Relaxed structures from a DFT study of these cases:
- an O vacancy with 2 N in place of 2 O beside it near the interface of amorphous SiO2 on amorphous InGaZnO4 (model 2)
- an O vacancy near the interface of amorphous SiO2 on amorphous InGaZnO4 (model 2)

They can include metastable forms and reference structures, such as a clean host or a free molecule. Learned potentials proposed many of the starting structures, and made any amorphous part.

A periodic cell (Ga20In20N2O147Si35Zn20), relaxed in r2SCAN:
244
Lattice="11 0 0 0 11 0 0 0 26.7144" pbc="T T T"
O 3.222 9.248 0.049
Si 6.228 8.19 0.131
In 10.866 9.277 0.25
Zn 9.011 1.609 0.345
In 8.974 6.565 0.386
N 7.202 2.568 0.465
O 6.914 6.783 0.611
Zn 10.646 3.972 0.885
O 9.554 10.814 0.893
Ga 2.547 10.725 1.065
Zn 2.566 7.66 1.201
Zn 5.819 1.531 1.4
O 4.353 0.322 1.641
O 9.698 8.164 1.636
O 6.009 8.926 1.571
O 3.956 6.427 1.674
Zn 2.434 2.694 1.783
O 1.402 9.384 1.821
O 9.713 2.577 2.078
O 1.187 4.21 2.132
N 9.276 5.381 2.127
O 1.669 0.998 2.18
In 8.153 9.439 2.421
Zn 10.584 0.815 2.48
In 7.9 3.606 2.47
In 5.737 6.853 2.61
Zn 10.696 6.744 2.704
O 3.813 3.488 2.789
O 1.541 7.013 2.938
In 2.883 5.341 3.159
Ga 4.707 10.346 3.226
O 6.595 2.067 3.29
O 8.996 10.969 3.548
O 6.739 5.138 3.617
O 7.5 7.684 3.582
Ga 1.714 8.756 3.635
O 3.605 8.919 3.657
In 10.991 3.666 3.771
O 6.474 10.302 3.791
Ga 8.528 6.009 3.878
Zn 4.799 2.486 4.091
Zn 2.002 0.905 4.28
O 3.958 0.667 4.394
O 0.269 1.737 4.351
O 4.467 6.37 4.407
Ga 7.396 0.818 4.482
O 9.148 4.185 4.537
O 10.039 6.871 4.621
O 0.973 10.127 4.639
O 1.575 4.722 5.078
Zn 10.154 0.221 5.165
Zn 6.912 8.717 5.212
Ga 5.755 5.219 5.315
Ga 3.748 7.805 5.452
O 1.839 7.876 5.54
O 4.559 3.749 5.585
O 8.681 1.445 5.683
O 5.069 9.069 5.995
Ga 2.764 3.703 6.147
O 8.328 9.658 6.144
O 6.21 1.065 6.197
In 0.3 6.376 6.184
O 6.661 6.785 6.171
O 2.462 1.85 6.3
In 4.34 0.128 6.448
O 7.044 4.287 6.427
In 9.089 3.336 6.488
Ga 1.12 9.537 6.47
O 0.015 0.025 6.954
O 3.98 6.727 7.021
O 2.727 9.961 7.25
Zn 7.915 0.445 7.301
Zn 6.199 2.747 7.288
O 9.573 5.364 7.262
Ga 0.953 1.528 7.406
Ga 7.747 5.844 7.356
O 10.961 3.072 7.457
Zn 5.564 7.773 7.525
O 10.907 8.37 7.465
Ga 9.085 8.887 7.596
O 2.84 4.156 7.919
O 8.077 2.317 8.162
O 1.105 6.133 8.209
Ga 3.008 5.997 8.368
O 8.211 7.475 8.403
O 4.494 0.643 8.557
Zn 3.391 2.522 8.842
Zn 0.069 4.527 8.75
O 8.405 10.178 8.807
O 5.441 3.091 9.018
O 1.721 1.443 9.086
O 7.214 5.287 9.097
O 5.43 8.745 9.096
Ga 0.695 7.856 9.238
In 3.574 9.764 9.15
O 2.61 7.789 9.548
Ga 8.63 2.717 9.849
O 4.208 5.79 9.807
Ga 8.759 6.193 9.822
Ga 5.681 4.671 9.933
O 0.533 9.608 10.037
Zn 9.866 10.599 10.042
O 9.995 1.529 10.19
O 9.504 4.398 10.206
O 10.37 7.09 10.249
In 7.097 8.956 10.273
In 5.308 1.344 10.418
Ga 0.737 1.996 10.509
O 3.714 2.642 10.837
O 1.058 3.827 10.816
O 7.377 2.148 11.123
Ga 3.734 7.106 11.121
O 3.524 10.614 11.055
O 7.92 7.128 11.2
O 6.125 10.62 11.312
O 8.765 9.745 11.535
Ga 2.759 3.917 11.638
In 1.603 10.124 11.742
O 5.915 4.743 11.77
Zn 10.581 4.65 11.945
O 5.33 7.856 11.891
O 0.945 1.112 12.098
O 3.012 5.686 12.218
In 9.688 7.946 12.262
O 2.732 8.276 12.277
In 7.659 0.387 12.453
Zn 6.921 3.378 12.679
In 4.445 9.651 12.731
In 6.72 6.415 12.777
O 10.796 6.286 12.864
Zn 1.504 7.005 13.114
O 0.312 9.076 13.28
O 2.621 3.404 13.411
O 6.211 1.823 13.515
O 8.092 4.701 13.55
O 10.353 3.417 13.626
O 2.448 10.497 13.809
O 8.974 0.676 13.912
In 0.999 2.079 13.903
O 8.191 7.573 13.857
In 3.527 5.044 14.234
O 5.639 10.45 14.197
O 5.318 6.194 14.427
Si 1.147 9.839 14.478
Si 9.18 4.049 14.586
Si 5.645 0.96 14.774
O 0.184 0.044 15.035
O 2.193 6.449 15.012
Si 9.544 10.949 15.2
O 4.183 1.488 15.252
Si 8.174 8.083 15.39
O 9.012 9.451 15.42
O 8.311 3 15.476
O 4.027 8.194 15.63
Si 5.316 7.216 15.721
O 1.44 8.861 15.726
O 1.686 2.452 15.752
O 9.857 4.979 15.75
O 6.601 8.152 15.811
Si 2.514 7.699 16.001
O 6.616 1.114 16.082
O 3.944 3.942 16.149
Si 3.21 2.38 16.16
Si 7.996 1.829 16.538
O 8.809 7.165 16.544
O 9.209 0.764 16.551
O 5.125 6.198 16.973
Si 9.401 5.776 17.08
Si 4.672 4.72 17.431
O 2.494 7.357 17.566
O 3.225 1.921 17.704
O 5.932 3.892 17.938
O 8.298 5.004 17.988
O 7.959 2.382 18.06
O 10.617 6.115 18.091
O 0.805 0.725 18.35
Si 7.413 3.799 18.59
O 3.595 4.787 18.611
Si 2.071 1.69 18.805
Si 2.557 7.828 19.105
O 9.87 9.707 19.104
O 1.428 3.084 19.304
O 2.962 9.379 19.263
Si 10.875 10.966 19.452
Si 10.858 6.475 19.652
O 1.133 7.454 19.761
O 3.654 7.009 19.948
O 2.906 0.943 19.994
Si 3.756 5.416 20.102
O 7.358 3.839 20.216
O 9.96 1.035 20.284
O 9.654 7.341 20.325
Si 9.28 8.909 20.434
Si 2.546 10.428 20.435
O 0.081 5.078 20.457
O 0.95 10.365 20.517
Si 1.238 3.954 20.652
O 5.212 5.171 20.677
O 7.682 8.992 20.782
O 2.612 4.742 21.007
Si 6.318 4.269 21.391
Si 9.463 0.431 21.714
O 9.846 9.821 21.691
O 0.939 2.906 21.834
O 7.847 0.421 21.873
O 3.148 10.038 21.865
O 5.616 3.003 22.092
Si 7.279 9.9 22.094
O 5.692 9.916 22.214
O 6.935 5.182 22.558
O 10.143 1.247 22.907
Si 4.327 10.448 22.877
O 4.319 1.035 23.08
Si 0.271 2.37 23.188
Si 4.961 2.443 23.455
O 7.961 9.402 23.486
O 9.185 5.661 23.647
O 10.595 3.596 23.942
Si 7.609 5.592 23.948
O 3.793 3.425 24.064
O 1.338 1.7 24.194
O 0.726 5.999 24.207
O 4.128 9.804 24.324
O 7.279 7.096 24.423
Si 10.422 5.087 24.482
O 6.088 2.29 24.623
O 2.763 7.602 24.638
Si 8.074 8.48 24.787
O 7.216 4.577 25.165
Si 1.776 6.516 25.324
Si 3.757 8.654 25.372
O 9.509 8.149 25.491
Si 3.461 3.803 25.615
Si 1.2 1.643 25.814
O 2.631 5.173 25.768
O 5.032 7.796 25.849
Si 6.406 3.327 25.86
O 7.219 9.167 25.999
O 10.073 5.082 26.065
O 1.4 0.108 26.293
O 2.529 2.597 26.336
O 10.856 2.3 26.39
O 4.903 3.82 26.375
O 1.084 7.259 26.597

A periodic cell (Ga20In20N2O147Si35Zn20, charge +1, net moment 1 μB), relaxed in r2SCAN:
244
Lattice="11 0 0 0 11 0 0 0 26.7144" pbc="T T T"
Si 6.31 8.16 0.12
O 3.273 9.228 0.071
In 10.891 9.336 0.241
Zn 8.947 1.611 0.335
In 9.078 6.614 0.259
N 7.157 2.576 0.481
O 7.025 6.767 0.61
Zn 10.794 3.837 0.733
O 9.549 10.85 0.916
Ga 2.565 10.701 1.077
Zn 2.558 7.657 1.205
Zn 5.793 1.519 1.409
O 9.684 8.176 1.594
O 6.072 8.902 1.555
O 4.351 0.304 1.664
O 3.961 6.433 1.677
Zn 2.434 2.686 1.772
O 1.411 9.372 1.83
O 9.69 2.729 2.013
O 1.662 0.999 2.147
O 1.151 4.219 2.099
N 9.175 5.521 2.158
In 8.13 9.454 2.418
Zn 10.541 0.868 2.469
In 7.822 3.619 2.483
In 5.732 6.88 2.623
O 3.786 3.497 2.784
Zn 10.651 6.85 2.755
O 1.514 7.008 2.944
In 2.878 5.355 3.161
O 6.559 2.071 3.303
Ga 4.685 10.361 3.271
O 8.957 0.001 3.533
O 6.725 5.149 3.631
O 7.506 7.69 3.598
Ga 1.72 8.752 3.651
O 3.606 8.913 3.661
In 0.021 3.674 3.79
O 6.456 10.303 3.802
Ga 8.479 6.028 4.014
Zn 4.761 2.493 4.102
Zn 1.967 0.901 4.293
O 0.213 1.714 4.268
O 3.932 0.676 4.415
O 4.457 6.38 4.404
Ga 7.366 0.83 4.508
O 9.141 4.197 4.482
O 0.958 10.122 4.641
O 10.02 6.892 4.651
O 1.559 4.723 5.057
Zn 10.114 0.191 5.165
Zn 6.912 8.744 5.231
Ga 5.715 5.226 5.341
Ga 3.746 7.807 5.472
O 1.839 7.875 5.545
O 4.522 3.761 5.578
O 8.679 1.468 5.678
O 5.068 9.072 6.001
O 6.67 6.787 6.149
O 8.359 9.674 6.13
O 6.211 1.065 6.2
Ga 2.734 3.705 6.157
In 0.286 6.395 6.223
O 2.402 1.86 6.257
O 7.03 4.288 6.414
In 4.341 0.128 6.469
In 9.087 3.351 6.489
Ga 1.113 9.549 6.48
O 0.002 0.036 6.942
O 4.003 6.703 7.015
O 9.555 5.37 7.206
Zn 7.939 0.462 7.321
Zn 6.212 2.745 7.309
O 2.725 9.961 7.251
Ga 0.932 1.536 7.416
O 10.968 3.1 7.44
Ga 7.739 5.848 7.36
Zn 5.573 7.773 7.534
O 10.907 8.375 7.466
Ga 9.082 8.893 7.606
O 2.823 4.162 7.923
O 8.084 2.33 8.162
O 1.101 6.131 8.218
Ga 3.01 6.012 8.377
O 8.207 7.471 8.389
O 4.484 0.658 8.557
Zn 0.131 4.496 8.806
O 8.402 10.181 8.808
Zn 3.391 2.536 8.856
O 5.436 3.099 9.022
O 1.721 1.456 9.079
O 7.219 5.283 9.092
O 5.432 8.766 9.085
In 3.568 9.773 9.163
Ga 0.696 7.867 9.252
O 2.612 7.788 9.533
O 4.219 5.803 9.803
Ga 8.759 6.195 9.828
Ga 8.633 2.72 9.86
Ga 5.686 4.676 9.942
O 0.537 9.622 10.034
Zn 9.852 10.597 10.065
O 10.004 1.531 10.165
O 9.51 4.403 10.2
O 10.36 7.107 10.244
In 7.072 8.953 10.306
In 5.304 1.354 10.433
Ga 0.742 1.988 10.519
O 3.707 2.65 10.841
O 1.056 3.833 10.792
O 7.378 2.149 11.124
Ga 3.745 7.106 11.13
O 3.518 10.624 11.06
O 7.916 7.125 11.202
O 6.115 10.63 11.314
O 8.751 9.744 11.543
Ga 2.752 3.925 11.645
O 5.923 4.747 11.772
In 1.599 10.127 11.751
O 5.341 7.873 11.883
Zn 10.575 4.645 11.958
O 0.944 1.117 12.108
O 3.021 5.688 12.219
In 9.685 7.948 12.274
O 2.736 8.276 12.267
In 7.637 0.382 12.48
Zn 6.933 3.384 12.684
In 4.433 9.656 12.747
In 6.723 6.416 12.79
O 10.804 6.29 12.851
Zn 1.508 7.01 13.123
O 0.317 9.075 13.282
O 2.596 3.414 13.412
O 6.21 1.836 13.517
O 10.353 3.426 13.631
O 8.098 4.711 13.55
O 2.457 10.486 13.811
O 8.986 0.685 13.906
In 0.987 2.082 13.921
O 8.196 7.574 13.862
In 3.521 5.04 14.247
O 5.664 10.46 14.182
O 5.31 6.202 14.422
Si 1.15 9.838 14.485
Si 9.181 4.059 14.595
Si 5.651 0.968 14.777
O 0.189 0.049 15.03
O 2.193 6.456 15.014
O 4.182 1.48 15.243
Si 9.547 10.957 15.198
Si 8.177 8.089 15.396
O 9.011 9.46 15.414
O 8.31 3.006 15.477
O 4.027 8.199 15.633
Si 5.315 7.218 15.722
O 1.438 8.863 15.734
O 1.694 2.45 15.763
O 9.856 4.988 15.759
O 6.602 8.152 15.808
Si 2.515 7.702 16.01
O 6.62 1.121 16.084
O 3.954 3.934 16.148
Si 3.219 2.371 16.165
O 9.215 0.773 16.548
Si 8 1.836 16.542
O 8.817 7.178 16.551
O 5.129 6.193 16.968
Si 9.399 5.785 17.092
Si 4.676 4.717 17.432
O 2.494 7.361 17.573
O 3.247 1.902 17.704
O 5.931 3.891 17.951
O 8.29 5.014 17.992
O 7.966 2.389 18.063
O 10.61 6.118 18.11
O 0.822 0.713 18.35
Si 7.415 3.803 18.597
O 3.592 4.79 18.605
Si 2.089 1.678 18.802
Si 2.559 7.824 19.115
O 9.892 9.698 19.106
O 1.443 3.08 19.28
O 2.95 9.378 19.279
Si 10.882 10.968 19.451
Si 10.863 6.467 19.671
O 1.144 7.436 19.779
O 2.915 0.939 20.005
O 3.665 7.008 19.951
Si 3.757 5.414 20.096
O 7.366 3.839 20.226
O 9.949 1.043 20.259
O 9.673 7.344 20.36
Si 9.294 8.914 20.437
O 0.082 5.059 20.465
O 0.944 10.386 20.54
Si 2.541 10.428 20.451
Si 1.249 3.939 20.633
O 5.209 5.157 20.674
O 7.69 8.992 20.761
O 2.614 4.736 21.003
Si 6.314 4.261 21.39
Si 9.436 0.462 21.69
O 9.829 9.853 21.694
O 7.819 0.431 21.849
O 0.973 2.859 21.799
O 3.133 10.024 21.884
O 5.62 2.99 22.096
Si 7.27 9.902 22.059
O 5.683 9.895 22.188
O 6.906 5.183 22.57
O 10.081 1.325 22.879
Si 4.33 10.421 22.876
O 4.325 1.007 23.089
Si 0.319 2.326 23.154
Si 4.952 2.424 23.445
O 7.946 9.405 23.461
O 9.191 5.493 23.629
Si 7.617 5.545 23.948
O 3.765 3.397 24.043
O 10.843 3.593 23.998
O 1.331 1.536 24.141
O 0.695 6.089 24.206
O 4.166 9.771 24.332
O 7.394 7.066 24.44
Si 10.479 5.063 24.463
O 6.064 2.283 24.633
O 2.814 7.569 24.682
Si 8.125 8.495 24.751
O 7.184 4.572 25.185
Si 1.773 6.521 25.332
O 9.583 8.197 25.442
Si 3.812 8.63 25.394
Si 3.415 3.768 25.586
Si 1.195 1.545 25.759
O 2.556 5.123 25.756
Si 6.36 3.325 25.864
O 5.098 7.772 25.859
O 7.287 9.153 25.992
O 10.114 5.045 26.062
O 1.391 0.021 26.288
O 10.835 2.186 26.335
O 2.487 2.542 26.292
O 4.847 3.803 26.368
O 1.076 7.256 26.61

A periodic cell (Ga20In20N2O147Si35Zn20, charge +1, net moment 1 μB), relaxed in r2SCAN:
244
Lattice="11 0 0 0 11 0 0 0 26.7144" pbc="T T T"
In 0.033 9.207 0.073
O 3.419 9.159 0.117
In 8.79 6.375 0.223
Zn 9.096 1.453 0.309
N 7.265 2.308 0.449
Zn 10.859 3.758 0.666
O 6.889 7.251 0.708
O 9.762 10.731 0.967
O 6.586 9.829 1.133
Ga 2.615 10.633 1.125
Zn 2.634 7.626 1.204
Zn 6.096 0.906 1.287
O 9.728 7.971 1.323
O 4.008 6.368 1.638
O 4.324 0.229 1.759
Zn 2.496 2.619 1.757
O 1.441 9.296 1.808
O 9.75 2.674 1.97
O 1.179 4.163 2.064
N 9.116 5.397 2.069
O 1.702 0.952 2.178
In 8.374 9.402 2.309
Zn 10.655 0.785 2.464
In 7.83 3.401 2.503
In 5.766 6.74 2.559
Zn 10.684 6.684 2.551
O 3.789 3.479 2.796
O 1.52 6.941 2.907
In 2.876 5.309 3.146
O 6.573 1.898 3.29
O 7.509 7.647 3.45
Ga 4.646 10.344 3.385
O 8.968 10.934 3.539
O 6.723 5.054 3.585
Ga 1.7 8.684 3.634
In 0.03 3.622 3.744
O 3.594 8.85 3.671
Ga 8.478 5.929 3.927
O 6.416 10.189 3.857
Zn 4.8 2.437 4.036
Zn 1.963 0.876 4.335
O 0.203 1.669 4.266
O 9.118 4.094 4.418
O 4.46 6.324 4.377
O 3.916 0.661 4.489
Ga 7.363 0.692 4.532
O 10.045 6.777 4.486
O 0.953 10.069 4.627
O 1.548 4.677 5.038
Zn 10.114 0.149 5.166
Zn 6.913 8.672 5.162
Ga 5.705 5.173 5.315
O 1.83 7.82 5.527
Ga 3.748 7.753 5.453
O 4.533 3.692 5.56
O 8.666 1.401 5.682
O 5.051 9.022 6.006
Ga 2.741 3.666 6.135
O 6.675 6.755 6.082
O 8.348 9.612 6.09
O 6.214 1.005 6.24
In 0.273 6.358 6.152
O 2.365 1.838 6.267
O 7.025 4.254 6.39
In 4.352 0.072 6.511
In 9.07 3.302 6.452
Ga 1.109 9.513 6.47
O 0.001 0.002 6.94
O 4.014 6.658 7.003
O 9.55 5.346 7.108
Zn 7.917 0.439 7.336
Zn 6.188 2.721 7.298
Ga 7.737 5.822 7.313
O 2.71 9.922 7.262
Ga 0.907 1.514 7.425
O 10.925 3.065 7.449
O 10.89 8.343 7.434
Zn 5.577 7.751 7.519
Ga 9.066 8.865 7.578
O 2.812 4.141 7.9
O 8.065 2.32 8.15
O 1.085 6.116 8.187
O 8.194 7.433 8.339
Ga 2.995 5.987 8.36
O 4.455 0.637 8.581
Zn 0.1 4.497 8.766
O 8.391 10.149 8.791
Zn 3.366 2.525 8.855
O 5.414 3.086 9.013
O 1.696 1.447 9.089
O 7.198 5.27 9.057
O 5.419 8.751 9.077
Ga 0.676 7.849 9.228
In 3.544 9.749 9.182
O 2.59 7.771 9.529
Ga 8.615 2.725 9.841
O 4.192 5.791 9.801
Ga 8.719 6.201 9.809
Ga 5.667 4.671 9.922
O 0.524 9.607 10.03
Zn 9.844 10.589 10.039
O 9.977 1.526 10.169
O 9.493 4.411 10.169
O 10.325 7.111 10.217
In 7.035 8.971 10.324
In 5.276 1.353 10.445
Ga 0.715 1.996 10.52
O 3.687 2.658 10.841
O 1.039 3.837 10.794
O 7.36 2.167 11.114
Ga 3.723 7.108 11.128
O 3.505 10.623 11.072
O 7.886 7.139 11.184
O 6.103 10.646 11.344
O 8.736 9.763 11.534
Ga 2.736 3.936 11.644
O 5.911 4.764 11.753
In 1.577 10.133 11.754
Zn 10.559 4.667 11.93
O 5.316 7.888 11.892
O 0.923 1.125 12.109
O 3.002 5.699 12.222
In 9.663 7.965 12.255
O 2.715 8.287 12.265
In 7.652 0.421 12.468
Zn 6.911 3.403 12.675
O 10.781 6.31 12.828
In 6.7 6.431 12.789
In 4.409 9.673 12.778
Zn 1.482 7.03 13.12
O 0.291 9.091 13.292
O 2.584 3.429 13.413
O 6.21 1.849 13.518
O 8.076 4.741 13.531
O 10.332 3.463 13.618
O 2.431 10.5 13.819
O 8.997 0.764 13.891
In 0.957 2.109 13.911
O 8.174 7.606 13.85
O 5.609 10.494 14.233
In 3.493 5.06 14.255
O 5.293 6.206 14.437
Si 1.122 9.857 14.495
Si 9.162 4.103 14.58
Si 5.632 1.014 14.794
O 0.165 0.07 15.046
O 2.162 6.479 15.004
Si 9.519 0.022 15.195
O 4.169 1.569 15.241
Si 8.162 8.136 15.38
O 8.929 9.544 15.377
O 8.29 3.067 15.481
O 4.007 8.206 15.64
O 9.84 5.047 15.73
Si 5.297 7.227 15.735
O 1.418 8.883 15.745
O 1.656 2.496 15.751
O 6.595 8.146 15.82
Si 2.49 7.715 16.01
O 6.597 1.195 16.105
Si 3.178 2.426 16.164
O 3.888 4 16.204
O 9.189 0.839 16.548
O 8.884 7.274 16.527
Si 7.981 1.911 16.562
O 5.106 6.227 16.998
Si 9.392 5.849 17.062
Si 4.651 4.759 17.48
O 2.463 7.342 17.57
O 3.192 1.935 17.693
O 8.223 5.121 17.921
O 5.912 3.917 17.962
O 7.977 2.491 18.083
O 10.591 6.098 18.118
O 0.727 0.842 18.421
Si 7.403 3.911 18.594
O 3.649 4.836 18.721
Si 2.05 1.756 18.812
Si 2.501 7.855 19.099
O 9.92 9.743 19.113
O 2.823 9.431 19.191
O 1.47 3.184 19.293
Si 10.826 0.053 19.522
Si 10.827 6.477 19.675
O 1.094 7.463 19.775
O 2.907 0.992 19.973
O 3.619 7.092 19.976
O 7.372 4.069 20.223
Si 3.763 5.507 20.196
O 9.617 7.36 20.325
O 9.811 1.024 20.372
Si 9.281 8.943 20.406
Si 2.515 10.482 20.394
O 0.069 5.093 20.507
O 7.664 9.095 20.641
O 0.926 10.514 20.6
Si 1.255 3.989 20.673
O 5.195 5.328 20.876
O 2.604 4.806 21.075
Si 6.388 4.446 21.466
O 9.838 9.801 21.715
Si 9.425 0.402 21.833
O 0.977 2.841 21.781
O 3.209 10.02 21.752
O 5.804 3.106 22.137
Si 7.263 9.725 22.1
O 7.836 0.267 22.187
O 5.691 9.714 22.376
O 7.023 5.329 22.693
Si 4.317 10.425 22.831
O 4.498 1.016 22.861
O 10.131 1.329 22.953
Si 0.45 2.257 23.179
O 7.957 8.788 23.233
Si 5.091 2.393 23.388
O 9.41 5.108 23.528
O 3.881 3.304 24.026
Si 7.904 5.367 24.03
O 1.447 1.361 24.098
O 0.265 3.53 24.138
O 0.885 6.066 24.194
O 3.825 9.961 24.289
Si 10.717 4.984 24.473
O 6.176 2.159 24.588
Si 8.661 8.416 24.609
O 8.11 6.81 24.85
O 3.169 7.45 24.759
O 10.207 8.552 24.939
O 7.355 4.417 25.254
Si 2 6.468 25.315
Si 3.925 8.764 25.36
Si 3.546 3.667 25.575
O 5.5 8.457 25.558
Si 1.32 1.438 25.725
O 2.715 5.035 25.744
O 7.933 9.158 25.847
Si 6.481 3.124 25.874
O 10.231 5.048 26.039
O 10.95 2.065 26.317
O 2.593 2.455 26.263
O 4.989 3.68 26.346
O 1.536 10.938 26.29
O 1.275 7.21 26.556
Si 6.621 8.7 26.675

A periodic cell (Ga20In20N2O147Si35Zn20, charge +1, net moment 1 μB), relaxed in r2SCAN:
244
Lattice="11 0 0 0 11 0 0 0 26.7144" pbc="T T T"
Si 6.435 8.204 0.004
O 3.391 9.169 0.074
In 10.979 9.274 0.123
Zn 8.997 1.529 0.331
In 8.903 6.348 0.259
N 7.2 2.503 0.468
O 6.862 6.706 0.543
Zn 10.861 3.733 0.686
O 9.619 10.778 0.941
Ga 2.621 10.641 1.084
Zn 2.574 7.62 1.171
O 9.704 8.019 1.345
Zn 5.851 1.436 1.401
O 6.198 9.009 1.392
O 4.375 0.271 1.689
O 3.968 6.415 1.659
Zn 2.449 2.627 1.76
O 1.474 9.303 1.814
O 9.731 2.669 1.998
O 1.167 4.157 2.083
N 9.19 5.39 2.137
O 1.701 0.939 2.163
In 8.239 9.432 2.232
Zn 10.592 0.8 2.471
In 7.858 3.564 2.489
In 5.776 6.836 2.516
O 3.805 3.464 2.741
Zn 10.608 6.762 2.674
O 1.49 6.945 2.944
In 2.888 5.319 3.135
O 6.588 2.004 3.294
Ga 4.706 10.323 3.287
O 7.568 7.673 3.38
O 6.706 5.067 3.505
O 8.974 10.925 3.51
Ga 1.771 8.669 3.643
O 3.66 8.859 3.711
In 10.989 3.639 3.761
O 6.468 10.246 3.794
Zn 4.764 2.42 4.042
Ga 8.379 6.052 4.203
Zn 1.971 0.855 4.302
O 0.215 1.673 4.265
O 3.943 0.62 4.441
O 4.5 6.323 4.393
Ga 7.405 0.75 4.477
O 9.129 4.184 4.533
O 10.041 6.856 4.597
O 0.983 10.037 4.625
O 1.554 4.686 5.035
Zn 7.014 8.694 5.09
Zn 10.115 0.11 5.157
Ga 5.753 5.109 5.215
O 4.524 3.688 5.507
Ga 3.861 7.743 5.502
O 1.936 7.801 5.587
O 8.695 1.42 5.661
O 7.102 6.598 5.682
O 5.225 8.976 6.039
Ga 2.75 3.669 6.11
O 8.411 9.661 6.059
O 6.241 1.006 6.22
O 2.393 1.84 6.244
In 0.321 6.358 6.162
O 6.976 4.219 6.427
In 4.4 0.054 6.474
In 9.087 3.3 6.489
Ga 1.142 9.5 6.457
O 0.043 10.997 6.928
O 4.264 6.684 7.069
O 2.77 9.905 7.221
Zn 7.949 0.424 7.299
Zn 6.196 2.677 7.332
O 9.564 5.362 7.266
Ga 7.729 5.791 7.27
Ga 0.933 1.52 7.397
O 10.96 3.079 7.45
O 10.877 8.338 7.418
Zn 5.754 7.87 7.638
Ga 9.037 8.838 7.553
O 2.895 4.176 7.861
O 8.085 2.296 8.158
O 1.155 6.127 8.173
O 7.872 7.518 8.173
Ga 3.084 6.02 8.33
O 4.459 0.668 8.555
Zn 3.382 2.548 8.827
Zn 0.072 4.542 8.753
O 8.403 10.126 8.783
O 5.444 3.075 9.048
O 7.185 5.27 9.037
O 1.719 1.447 9.07
Ga 0.684 7.845 9.193
O 5.364 8.829 9.193
In 3.499 9.812 9.184
O 2.601 7.796 9.512
O 4.202 5.803 9.825
Ga 8.662 6.156 9.804
Ga 8.619 2.705 9.855
Ga 5.664 4.669 9.936
O 10.196 7.183 10.043
O 0.535 9.591 10.043
Zn 9.859 10.585 10.01
O 9.998 1.52 10.153
O 9.463 4.403 10.205
In 7.021 9.013 10.368
In 5.235 1.354 10.465
Ga 0.733 2.013 10.493
O 3.669 2.703 10.822
O 1.028 3.859 10.767
O 7.37 2.172 11.134
Ga 3.738 7.147 11.123
O 3.503 10.689 11.081
O 7.867 7.148 11.165
O 6.094 10.679 11.396
O 8.736 9.791 11.535
Ga 2.72 3.985 11.625
O 5.927 4.777 11.759
In 1.577 10.162 11.762
Zn 10.541 4.645 11.936
O 5.324 7.908 11.93
O 0.919 1.151 12.095
O 3 5.74 12.223
In 9.654 7.99 12.212
O 2.73 8.334 12.251
In 7.658 0.456 12.487
Zn 6.917 3.416 12.685
O 10.816 6.356 12.685
In 6.699 6.445 12.8
In 4.414 9.707 12.785
Zn 1.495 7.07 13.113
O 0.295 9.095 13.298
O 2.563 3.459 13.392
O 6.206 1.872 13.536
O 8.081 4.76 13.54
O 10.34 3.494 13.628
O 8.194 7.614 13.835
O 2.419 10.531 13.823
O 9.013 0.802 13.896
In 0.961 2.121 13.901
In 3.474 5.074 14.256
O 5.602 10.513 14.258
O 5.284 6.198 14.44
Si 1.117 9.874 14.501
Si 9.162 4.12 14.592
Si 5.624 1.034 14.808
O 2.147 6.504 15.005
O 0.158 0.082 15.054
Si 9.514 0.043 15.2
O 4.156 1.583 15.242
Si 8.164 8.15 15.364
O 8.906 9.57 15.356
O 8.295 3.078 15.485
O 4.006 8.211 15.639
O 1.646 2.516 15.743
O 9.836 5.07 15.738
Si 5.292 7.226 15.732
O 6.595 8.139 15.796
O 1.422 8.907 15.752
Si 2.487 7.734 16.019
O 6.587 1.223 16.12
Si 3.164 2.432 16.171
O 3.876 4.004 16.203
O 8.893 7.303 16.517
O 9.177 0.847 16.558
Si 7.976 1.929 16.572
O 5.097 6.233 16.999
Si 9.376 5.874 17.068
Si 4.635 4.766 17.48
O 2.46 7.377 17.582
O 3.169 1.918 17.692
O 8.187 5.15 17.902
O 5.891 3.924 17.976
O 7.977 2.518 18.086
O 10.559 6.116 18.14
O 0.707 0.815 18.415
Si 7.388 3.933 18.595
O 3.608 4.843 18.7
Si 2.023 1.739 18.81
Si 2.492 7.863 19.122
O 9.882 9.73 19.145
O 1.438 3.174 19.266
O 2.825 9.432 19.258
Si 10.796 0.043 19.522
Si 10.812 6.479 19.699
O 1.082 7.461 19.784
O 2.867 0.991 19.989
O 3.601 7.081 19.988
O 7.372 4.085 20.221
Si 3.734 5.493 20.184
O 9.795 1.035 20.358
O 9.621 7.36 20.381
Si 2.474 10.49 20.444
O 0.052 5.081 20.507
Si 9.266 8.939 20.458
O 0.882 10.503 20.608
Si 1.233 3.969 20.655
O 7.654 9.057 20.701
O 5.171 5.302 20.836
O 2.583 4.781 21.061
Si 6.385 4.477 21.459
O 0.962 2.806 21.747
Si 9.387 0.44 21.825
O 9.792 9.829 21.759
O 3.103 10.073 21.85
O 7.787 0.335 22.117
Si 7.213 9.793 22.097
O 5.824 3.153 22.183
O 5.625 9.794 22.212
O 7.011 5.435 22.627
Si 4.305 10.47 22.831
O 4.46 1.065 22.872
O 10.082 1.377 22.942
Si 0.438 2.252 23.157
Si 5.053 2.441 23.402
O 7.799 8.992 23.38
O 9.344 4.955 23.51
O 3.824 3.358 23.996
Si 7.874 5.413 23.98
O 1.4 1.329 24.085
O 0.347 3.548 24.105
O 0.712 6.129 24.176
O 4.011 9.956 24.323
Si 10.656 4.937 24.447
O 6.097 2.202 24.635
O 2.939 7.562 24.646
Si 8.529 8.502 24.707
O 8.205 6.839 24.761
O 10.054 8.797 25.013
O 7.246 4.494 25.173
Si 1.855 6.531 25.266
Si 3.875 8.708 25.327
Si 3.453 3.736 25.533
O 5.327 8.03 25.57
Si 1.26 1.459 25.709
O 2.62 5.111 25.669
Si 6.397 3.25 25.858
O 10.2 4.969 26.022
O 7.693 8.979 26.029
O 2.512 2.515 26.228
O 10.879 2.071 26.291
O 4.886 3.763 26.328
O 1.494 10.967 26.297
O 1.171 7.24 26.55
